Relaxed structures: C2/c Pd5B2(100) on Pmc21 AlGaN2(100) [wurtzite (11-20)]

1 cell of Pd5B2(100) on 1 of AlGaN2(100), with [010] along [001]; the film is strained by +2.5% and −0.8% in the plane and −0.7% along its normal. The learned potential PET-MAD placed the film on the substrate, for up to three pairs of terminations. DFT then relaxed up to 6 Å on each side of the interface, with the rest of the substrate held and the rest of the film rigid, and the same atoms of each slab alone.

The interface (12 Al, 8 B, 12 Ga, 24 N and 20 Pd atoms), relaxed in r2SCAN+rVV10:
76
Lattice="5.0877 0 0 0 5.4351 0 0 0 44.8" pbc="T T F"
N 3.234 1.844 7.199
N 0.689 3.591 7.199
Al 4.994 1.993 7.41
Al 2.449 3.441 7.414
Ga 2.554 0.9 8.715
Ga 0.01 4.534 8.716
N 0.597 0.937 8.767
N 3.14 4.497 8.768
N 3.195 1.841 10.333
N 0.65 3.593 10.333
Al 0.003 1.819 10.357
Al 2.546 3.615 10.358
N 0.588 0.94 11.91
Ga 2.547 0.913 11.907
Ga 0.003 4.521 11.907
N 3.132 4.494 11.911
Al 0 1.816 13.476
N 3.199 1.854 13.476
N 0.655 3.581 13.476
Al 2.544 3.619 13.476
N 0.58 0.944 15.046
Ga 2.542 0.915 15.046
N 3.124 4.491 15.046
Ga 5.086 4.52 15.046
Al 0 1.816 16.617
N 3.199 1.854 16.617
N 0.655 3.581 16.617
Al 2.544 3.619 16.617
N 0.58 0.944 18.188
Ga 2.542 0.915 18.188
N 3.124 4.491 18.188
Ga 5.086 4.52 18.188
Al 5.079 1.816 19.75
N 3.187 1.846 19.772
N 0.647 3.583 19.755
Al 2.538 3.616 19.76
N 0.572 0.934 21.297
N 3.119 4.488 21.337
Ga 5.077 4.523 21.32
Ga 2.524 0.909 21.357
N 3.195 1.845 22.935
Al 5.071 1.802 22.873
N 0.65 3.549 22.872
Al 2.526 3.593 22.884
N 0.657 0.845 24.274
Ga 0.036 4.502 24.424
N 3.141 4.49 24.437
Ga 2.544 0.989 24.591
B 2.836 3.99 25.76
Pd 0.007 1.523 26.202
Pd 0.982 4.338 26.649
B 4.235 3.282 26.743
Pd 2.524 2.083 26.842
Pd 3.428 5.06 27.657
Pd 4.895 2.976 28.708
Pd 0.806 0.463 28.772
B 4.348 4.685 29.88
Pd 3.282 1.131 30.047
Pd 2.325 3.843 30.046
B 1.343 1.963 30.145
Pd 0.559 0.341 31.369
Pd 4.954 3.059 31.367
Pd 2.285 2.308 32.573
Pd 3.233 5.026 32.575
B 4.238 1.48 32.848
B 1.277 4.198 32.843
Pd 0.569 0.358 34.058
Pd 4.952 3.076 34.057
Pd 3.115 1.17 34.938
Pd 2.406 3.887 34.941
B 3.743 2.701 36.298
B 1.766 5.418 36.294
Pd 0.631 1.832 36.489
Pd 4.877 4.55 36.49
Pd 3.111 1.057 37.567
Pd 2.389 3.776 37.57

The strained slab of C2/c Pd5B2(100) alone (8 B and 20 Pd atoms), relaxed in r2SCAN+rVV10:
28
Lattice="5.0877 0 0 0 5.4351 0 0 0 25.6" pbc="T T F"
Pd 4.694 1.47 7.19
Pd 0.694 4.187 7.189
B 1.45 0.645 7.615
B 3.939 3.361 7.617
Pd 2.302 2.333 8.428
Pd 3.087 5.05 8.425
Pd 0.566 0.372 9.572
Pd 4.826 3.09 9.572
B 1.222 1.915 10.889
B 4.179 4.632 10.896
Pd 3.186 1.098 10.951
Pd 2.216 3.816 10.951
Pd 0.506 0.288 12.225
Pd 4.902 3.007 12.223
Pd 2.232 2.256 13.429
Pd 3.18 4.973 13.432
B 4.185 1.427 13.704
B 1.224 4.145 13.699
Pd 0.516 0.306 14.915
Pd 4.9 3.023 14.913
Pd 3.062 1.118 15.794
Pd 2.354 3.835 15.797
B 3.69 2.649 17.154
B 1.713 5.366 17.15
Pd 0.578 1.78 17.345
Pd 4.824 4.497 17.346
Pd 3.059 1.005 18.423
Pd 2.336 3.724 18.426

The interface (12 Al, 8 B, 12 Ga, 24 N and 20 Pd atoms), relaxed in r2SCAN+rVV10:
76
Lattice="5.0877 0 0 0 5.4351 0 0 0 43.2" pbc="T T F"
N 0.616 0.947 6.516
N 3.158 4.485 6.516
Ga 2.424 0.736 6.696
Ga 4.968 4.695 6.695
Al 0.004 1.836 8.024
N 3.204 1.845 8.048
N 0.656 3.588 8.049
Al 2.545 3.597 8.022
Ga 2.541 0.906 9.649
N 0.579 0.953 9.626
N 3.122 4.481 9.625
Ga 5.083 4.528 9.649
N 3.194 1.85 11.199
Al 5.086 1.818 11.2
N 0.649 3.585 11.199
Al 2.541 3.617 11.2
N 0.58 0.944 12.768
Ga 2.542 0.915 12.768
N 3.124 4.491 12.768
Ga 5.086 4.52 12.768
Al 0 1.816 14.339
N 3.199 1.854 14.339
N 0.655 3.581 14.339
Al 2.544 3.619 14.339
N 0.58 0.944 15.909
Ga 2.542 0.915 15.909
N 3.124 4.491 15.909
Ga 5.086 4.52 15.909
Al 0 1.816 17.48
N 3.199 1.854 17.48
N 0.655 3.581 17.48
Al 2.544 3.619 17.48
N 0.586 0.936 19.044
Ga 2.542 0.909 19.038
N 3.127 4.489 19.054
Ga 5.085 4.517 19.051
N 3.2 1.844 20.597
Al 5.087 1.816 20.602
N 0.652 3.583 20.626
Al 2.544 3.608 20.623
N 0.605 0.926 22.172
Ga 2.545 0.886 22.159
N 3.131 4.493 22.198
Ga 5.085 4.524 22.213
Al 0.005 1.896 23.631
N 3.247 1.903 23.587
N 0.685 3.599 23.753
Al 2.535 3.599 23.759
Pd 4.468 4.148 25.485
Pd 3.559 1.415 25.603
Pd 1.014 0.7 26.546
Pd 1.937 3.437 26.561
B 5.046 2.526 26.853
B 3.035 5.234 26.86
Pd 3.764 1.32 28.198
Pd 4.338 4.039 28.161
Pd 1.212 2.226 28.974
Pd 1.791 4.949 28.979
B 2.563 1.041 30.219
B 0.43 3.76 30.189
Pd 4.494 0.176 30.585
Pd 3.598 2.895 30.582
Pd 1.153 2.145 31.674
Pd 1.845 4.862 31.676
Pd 3.558 1.352 32.935
Pd 4.526 4.07 32.935
B 0.437 0.534 33.031
B 2.558 3.251 33.038
Pd 1.089 2.085 34.322
Pd 1.902 4.803 34.322
Pd 4.446 0.148 35.467
Pd 3.636 2.868 35.468
B 0.196 1.83 36.279
B 2.796 4.551 36.281
Pd 2.048 0.994 36.728
Pd 0.947 3.71 36.728

The strained slab of C2/c Pd5B2(100) alone (8 B and 20 Pd atoms), relaxed in r2SCAN+rVV10:
28
Lattice="5.0877 0 0 0 5.4351 0 0 0 25.6" pbc="T T F"
Pd 3.673 1.387 7.175
Pd 4.396 4.104 7.176
Pd 1.058 0.595 8.251
Pd 1.924 3.312 8.251
B 5.04 2.468 8.432
B 3.031 5.186 8.434
Pd 3.687 1.28 9.805
Pd 4.387 3.998 9.806
Pd 1.137 2.097 10.652
Pd 1.849 4.815 10.653
B 2.561 0.982 11.848
B 0.424 3.699 11.847
Pd 4.497 0.134 12.208
Pd 3.575 2.852 12.207
Pd 1.146 2.098 13.332
Pd 1.838 4.814 13.334
Pd 3.552 1.305 14.593
Pd 4.519 4.023 14.593
B 0.431 0.487 14.689
B 2.551 3.203 14.696
Pd 1.083 2.038 15.98
Pd 1.896 4.756 15.98
Pd 4.439 0.101 17.125
Pd 3.63 2.82 17.126
B 0.189 1.782 17.938
B 2.79 4.504 17.939
Pd 2.042 0.947 18.386
Pd 0.94 3.663 18.387

The interface (12 Al, 8 B, 12 Ga, 24 N and 20 Pd atoms), relaxed in r2SCAN+rVV10:
76
Lattice="5.0877 0 0 0 5.4351 0 0 0 44.8" pbc="T T F"
N 3.234 1.844 7.297
N 0.689 3.591 7.297
Al 4.994 1.993 7.509
Al 2.449 3.441 7.512
Ga 2.554 0.9 8.813
Ga 0.01 4.534 8.815
N 0.597 0.937 8.865
N 3.14 4.497 8.867
N 3.195 1.841 10.431
N 0.65 3.593 10.431
Al 0.003 1.819 10.456
Al 2.546 3.615 10.457
N 0.588 0.94 12.008
Ga 2.547 0.913 12.005
Ga 0.003 4.521 12.005
N 3.132 4.494 12.009
Al 0 1.816 13.574
N 3.199 1.854 13.574
N 0.655 3.581 13.574
Al 2.544 3.619 13.574
N 0.58 0.944 15.145
Ga 2.542 0.915 15.145
N 3.124 4.491 15.145
Ga 5.086 4.52 15.145
Al 0 1.816 16.715
N 3.199 1.854 16.715
N 0.655 3.581 16.715
Al 2.544 3.619 16.715
N 0.58 0.944 18.286
Ga 2.542 0.915 18.286
N 3.124 4.491 18.286
Ga 5.086 4.52 18.286
Al 2.543 3.612 19.845
N 3.195 1.844 19.864
Al 5.086 1.812 19.858
N 0.653 3.579 19.855
N 0.582 0.94 21.428
Ga 2.541 0.906 21.441
N 3.13 4.49 21.399
Ga 5.081 4.524 21.41
Al 0 1.816 23.01
N 3.206 1.858 23.012
N 0.68 3.563 22.981
Al 2.555 3.602 22.965
Ga 0.026 4.582 24.445
N 3.196 4.58 24.375
N 0.632 0.938 24.527
Ga 2.542 0.933 24.613
Pd 4.47 1.482 26.287
Pd 3.562 4.176 26.402
Pd 1.944 0.777 27.378
Pd 1.016 3.477 27.365
B 3.037 2.584 27.674
B 5.048 5.312 27.662
Pd 4.359 1.408 28.965
Pd 3.761 4.124 29.001
Pd 1.808 2.299 29.791
Pd 1.21 5.01 29.788
B 0.439 1.119 31.002
B 2.57 3.835 31.03
Pd 3.604 0.258 31.388
Pd 4.503 2.973 31.392
Pd 1.853 2.224 32.487
Pd 1.161 4.942 32.485
Pd 4.534 1.432 33.747
Pd 3.566 4.149 33.746
B 2.566 0.613 33.849
B 0.445 3.331 33.842
Pd 1.91 2.165 35.133
Pd 1.097 4.883 35.133
Pd 3.644 0.23 36.279
Pd 4.454 2.946 36.278
B 2.804 1.913 37.092
B 0.203 4.627 37.091
Pd 0.955 1.072 37.54
Pd 2.056 3.792 37.539
